Relaxed structures: Fm-3m NaCl(100) on I-42d CuGaS2(110)

8 cells of NaCl(100) on 3 of CuGaS2(110), with [01-1] along [1-10]; the film is strained by −0.1% and −4.4% in the plane and +1.1% along its normal. The learned potential PET-MAD placed the film on the substrate, for up to three pairs of terminations. DFT then relaxed up to 6 Å on each side of the interface, with the rest of the substrate held and the rest of the film rigid, and the same atoms of each slab alone.

The interface (56 Cl, 36 Cu, 36 Ga, 56 Na and 72 S atoms), relaxed in r2SCAN+rVV10:
256
Lattice="4.3727 6.0972 0 -14.9392 6.0972 0 0 0 56" pbc="T T F"
S -3.189 2.336 7.587
S -11.691 8.434 7.587
S -5.254 8.434 7.587
S -7.486 5.406 7.912
S -1.048 5.406 7.912
S -9.55 11.504 7.912
Cu -7.807 3.237 8.441
Cu -1.369 3.237 8.441
Ga -12.011 6.47 8.432
Ga -5.573 6.471 8.432
Ga 0.864 6.471 8.432
Cu -9.871 9.334 8.441
Cu -4.084 2.87 9.609
Cu -12.586 8.968 9.609
Cu -6.149 8.968 9.609
S 0.088 2.283 9.82
S -10.68 5.25 9.787
S -4.242 5.25 9.787
S 2.195 5.25 9.787
Ga -8.563 6.092 9.784
Ga -2.126 6.092 9.784
Ga 4.312 6.092 9.784
S -8.414 8.38 9.82
S -1.976 8.38 9.82
Cu -11.732 6.092 11.649
Cu -5.294 6.093 11.649
Cu 1.143 6.093 11.649
S -3.174 2.287 11.653
Ga -7.451 3.061 11.663
Ga -1.013 3.061 11.663
S -7.455 5.346 11.671
S -1.018 5.346 11.671
S -11.676 8.384 11.653
S -5.239 8.384 11.653
Ga -9.515 9.158 11.663
S -9.52 11.443 11.671
Cu 0 0 13.54
S 0.029 2.285 13.541
Ga -4.251 3.049 13.54
Ga 2.186 3.049 13.54
S -10.657 5.336 13.538
S -4.219 5.337 13.538
S 2.218 5.337 13.538
Cu -8.502 6.097 13.54
Cu -2.065 6.097 13.54
S -8.472 8.382 13.541
S -2.035 8.382 13.541
Ga -6.316 9.146 13.54
S -3.187 2.288 15.417
Cu -7.47 3.049 15.415
Cu -1.032 3.049 15.415
S -7.44 5.334 15.414
S -1.003 5.334 15.414
Ga -11.721 6.097 15.415
Ga -5.283 6.097 15.415
Ga 1.154 6.097 15.415
S -11.689 8.385 15.417
S -5.252 8.385 15.417
Cu -9.534 9.146 15.415
S -9.505 11.431 15.414
Ga 0 0 17.291
S 0.031 2.288 17.289
Cu -4.251 3.049 17.291
Cu 2.186 3.049 17.291
S -10.659 5.334 17.293
S -4.221 5.334 17.293
S 2.216 5.334 17.293
Ga -8.502 6.097 17.291
Ga -2.065 6.097 17.291
S -8.47 8.385 17.289
S -2.033 8.385 17.289
Cu -6.316 9.146 17.291
S -3.189 2.285 19.165
Ga -7.47 3.049 19.167
Ga -1.032 3.049 19.167
S -7.438 5.337 19.169
S -1.001 5.337 19.169
Cu -11.721 6.097 19.167
Cu -5.283 6.097 19.167
Cu 1.154 6.097 19.167
S -11.691 8.382 19.165
S -5.254 8.382 19.165
Ga -9.534 9.146 19.167
S -9.503 11.434 19.169
Cu 0 0 21.043
S 0.029 2.285 21.044
Ga -4.251 3.049 21.043
Ga 2.186 3.049 21.043
S -10.657 5.336 21.041
S -4.219 5.337 21.041
S 2.218 5.337 21.041
Cu -8.502 6.097 21.043
Cu -2.065 6.097 21.043
S -8.472 8.382 21.044
S -2.035 8.382 21.044
Ga -6.316 9.146 21.043
S -3.187 2.288 22.92
Cu -7.47 3.049 22.919
Cu -1.032 3.049 22.919
S -7.44 5.334 22.917
S -1.003 5.334 22.917
Ga -11.721 6.097 22.919
Ga -5.283 6.097 22.919
Ga 1.154 6.097 22.919
S -11.689 8.385 22.92
S -5.252 8.385 22.92
Cu -9.534 9.146 22.919
S -9.505 11.431 22.917
Ga 0 0.016 24.783
S 0.015 2.305 24.797
Cu -4.261 3.035 24.816
Cu 2.164 3.07 24.78
S -10.644 5.315 24.784
S -4.208 5.333 24.803
S 2.214 5.352 24.803
Ga -8.5 6.108 24.785
Ga -2.045 6.093 24.794
S -8.476 8.389 24.781
S -2.052 8.383 24.797
Cu -6.313 9.123 24.823
S -7.395 5.311 26.638
S -11.715 8.37 26.64
Ga -9.584 9.161 26.643
S -9.457 11.44 26.62
S -3.168 2.249 26.682
Ga -1.006 3.055 26.719
S -0.93 5.348 26.658
Cu -11.665 6.094 26.672
S -5.31 8.31 26.726
Ga -3.189 9.124 26.658
Cu -5.177 5.977 26.802
Cu 1.274 6.039 26.791
Ga -4.542 3.428 28.009
Cu -8.836 6.2 28.06
Cu 4.04 6.205 28.069
Cu -2.369 6.294 28.052
Ga 2.126 3.168 28.427
Ga -6.497 9.326 28.413
S -8.556 8.378 28.508
S 0.026 2.267 28.581
S -10.789 5.405 28.63
S -2.086 8.466 28.555
S 2.154 5.346 28.756
S -4.235 5.425 28.802
Cl -11.82 8.379 30.488
Cl -5.976 8.776 30.731
Na -11.079 5.578 31.336
Na -8.95 8.606 31.279
Na -7.72 3.249 31.372
Na -5.583 6.144 31.386
Na 0.541 1.754 31.473
Na 2.802 4.931 31.476
Cl -8.348 5.934 31.488
Cl -9.388 11.268 31.491
Na -2.486 4.077 31.609
Na -0.302 7.019 31.648
Cl -2.07 1.44 31.662
Cl -5.116 3.56 31.703
Cl 0.165 4.401 31.697
Cl -2.959 6.717 31.712
Cl -11.063 5.56 34.192
Cl -8.888 8.599 34.179
Cl 0.738 1.725 34.326
Cl -7.926 3.283 34.319
Cl 2.899 4.753 34.325
Na -8.356 5.926 34.266
Cl -5.709 6.351 34.316
Na -9.386 11.271 34.273
Na -2.002 1.372 34.369
Na -5.194 3.644 34.392
Cl -2.506 4.035 34.439
Na 0.174 4.41 34.386
Na -2.997 6.702 34.394
Cl -0.308 7.072 34.45
Na -6.194 8.979 34.415
Na -11.562 8.221 34.461
Cl -2 1.361 37.165
Na 0.687 1.742 37.165
Na -7.876 3.266 37.165
Cl -5.188 3.647 37.165
Na -2.501 4.028 37.165
Cl 0.186 4.409 37.165
Na 2.873 4.791 37.165
Na -11.064 5.553 37.165
Cl -8.377 5.934 37.165
Na -5.689 6.315 37.165
Cl -3.002 6.696 37.165
Na -0.315 7.077 37.165
Cl -11.565 8.22 37.165
Na -8.878 8.601 37.165
Cl -6.19 8.982 37.165
Cl -9.378 11.269 37.165
Na -2 1.361 39.969
Cl 0.687 1.742 39.969
Cl -7.876 3.266 39.969
Na -5.188 3.647 39.969
Cl -2.501 4.028 39.969
Na 0.186 4.409 39.969
Cl 2.873 4.791 39.969
Cl -11.064 5.553 39.969
Na -8.377 5.934 39.969
Cl -5.689 6.315 39.969
Na -3.002 6.696 39.969
Cl -0.315 7.077 39.969
Na -11.565 8.22 39.969
Cl -8.878 8.601 39.969
Na -6.19 8.982 39.969
Na -9.378 11.269 39.969
Cl -2 1.361 42.774
Na 0.687 1.742 42.774
Na -7.876 3.266 42.774
Cl -5.188 3.647 42.774
Na -2.501 4.028 42.774
Cl 0.186 4.409 42.774
Na 2.873 4.791 42.774
Na -11.064 5.553 42.774
Cl -8.377 5.934 42.774
Na -5.689 6.315 42.774
Cl -3.002 6.696 42.774
Na -0.315 7.077 42.774
Cl -11.565 8.22 42.774
Na -8.878 8.601 42.774
Cl -6.19 8.982 42.774
Cl -9.378 11.269 42.774
Na -1.989 1.368 45.596
Cl 0.692 1.745 45.565
Cl -7.87 3.269 45.565
Na -5.177 3.655 45.596
Cl -2.496 4.031 45.565
Na 0.197 4.417 45.596
Cl 2.879 4.794 45.565
Cl -11.059 5.556 45.565
Na -8.365 5.941 45.596
Cl -5.684 6.318 45.565
Na -2.991 6.703 45.596
Cl -0.309 7.08 45.565
Na -11.554 8.227 45.596
Cl -8.872 8.604 45.565
Na -6.179 8.99 45.596
Na -9.367 11.276 45.596
Na 0.691 1.745 48.324
Na -7.872 3.27 48.324
Na -2.497 4.032 48.324
Na 2.877 4.794 48.324
Na -11.06 5.556 48.324
Na -5.685 6.318 48.324
Na -0.311 7.081 48.324
Na -8.874 8.605 48.324
Cl -1.996 1.363 48.439
Cl -5.184 3.649 48.439
Cl 0.19 4.412 48.439
Cl -8.373 5.936 48.439
Cl -2.998 6.698 48.439
Cl -11.561 8.222 48.439
Cl -6.186 8.985 48.439
Cl -9.375 11.271 48.439

The strained slab of Fm-3m NaCl(100) alone (56 Cl and 56 Na atoms), relaxed in r2SCAN+rVV10:
112
Lattice="4.3727 6.0972 0 -14.9392 6.0972 0 0 0 30.24" pbc="T T F"
Cl -1.996 1.363 6.655
Cl -5.185 3.65 6.66
Cl 0.192 4.411 6.656
Cl -8.371 5.936 6.658
Cl -2.998 6.697 6.655
Cl -11.56 8.222 6.655
Cl -6.185 8.986 6.656
Cl -9.375 11.271 6.657
Na 0.692 1.746 6.774
Na -7.871 3.27 6.772
Na -2.497 4.03 6.772
Na 2.877 4.793 6.773
Na -11.059 5.556 6.77
Na -5.687 6.318 6.772
Na -0.311 7.081 6.771
Na -8.873 8.603 6.773
Na -1.997 1.361 9.481
Cl 0.69 1.742 9.522
Cl -7.874 3.266 9.524
Na -5.186 3.65 9.488
Cl -2.498 4.027 9.521
Na 0.19 4.41 9.487
Cl 2.876 4.791 9.523
Cl -11.062 5.553 9.522
Na -8.373 5.934 9.487
Cl -5.687 6.316 9.523
Na -3 6.695 9.483
Cl -0.314 7.076 9.521
Na -11.562 8.222 9.483
Cl -8.875 8.601 9.523
Na -6.188 8.984 9.485
Na -9.376 11.27 9.484
Cl -2 1.359 12.311
Na 0.687 1.74 12.311
Na -7.876 3.264 12.311
Cl -5.188 3.645 12.311
Na -2.501 4.027 12.311
Cl 0.186 4.407 12.311
Na 2.873 4.789 12.311
Na -11.064 5.551 12.311
Cl -8.377 5.932 12.311
Na -5.689 6.313 12.311
Cl -3.002 6.694 12.311
Na -0.315 7.075 12.311
Cl -11.565 8.218 12.311
Na -8.878 8.599 12.311
Cl -6.19 8.981 12.311
Cl -9.378 11.267 12.311
Na -2 1.359 15.116
Cl 0.687 1.74 15.116
Cl -7.876 3.264 15.116
Na -5.188 3.645 15.116
Cl -2.501 4.027 15.116
Na 0.186 4.407 15.116
Cl 2.873 4.789 15.116
Cl -11.064 5.551 15.116
Na -8.377 5.932 15.116
Cl -5.689 6.313 15.116
Na -3.002 6.694 15.116
Cl -0.315 7.075 15.116
Na -11.565 8.218 15.116
Cl -8.878 8.599 15.116
Na -6.19 8.981 15.116
Na -9.378 11.267 15.116
Cl -2 1.359 17.921
Na 0.687 1.74 17.921
Na -7.876 3.264 17.921
Cl -5.188 3.645 17.921
Na -2.501 4.027 17.921
Cl 0.186 4.407 17.921
Na 2.873 4.789 17.921
Na -11.064 5.551 17.921
Cl -8.377 5.932 17.921
Na -5.689 6.313 17.921
Cl -3.002 6.694 17.921
Na -0.315 7.075 17.921
Cl -11.565 8.218 17.921
Na -8.878 8.599 17.921
Cl -6.19 8.981 17.921
Cl -9.378 11.267 17.921
Na -1.989 1.366 20.742
Cl 0.693 1.743 20.712
Cl -7.87 3.267 20.712
Na -5.177 3.653 20.742
Cl -2.496 4.03 20.712
Na 0.197 4.415 20.742
Cl 2.879 4.792 20.712
Cl -11.058 5.554 20.712
Na -8.366 5.939 20.742
Cl -5.684 6.316 20.712
Na -2.991 6.701 20.742
Cl -0.309 7.078 20.712
Na -11.554 8.226 20.742
Cl -8.872 8.602 20.712
Na -6.179 8.988 20.742
Na -9.367 11.274 20.742
Na 0.691 1.744 23.471
Na -7.872 3.268 23.471
Na -2.497 4.03 23.471
Na 2.877 4.792 23.471
Na -11.06 5.554 23.471
Na -5.685 6.316 23.471
Na -0.311 7.079 23.471
Na -8.874 8.603 23.471
Cl -1.996 1.361 23.585
Cl -5.184 3.647 23.585
Cl 0.19 4.41 23.585
Cl -8.373 5.934 23.585
Cl -2.998 6.696 23.585
Cl -11.561 8.22 23.585
Cl -6.186 8.983 23.585
Cl -9.375 11.269 23.585
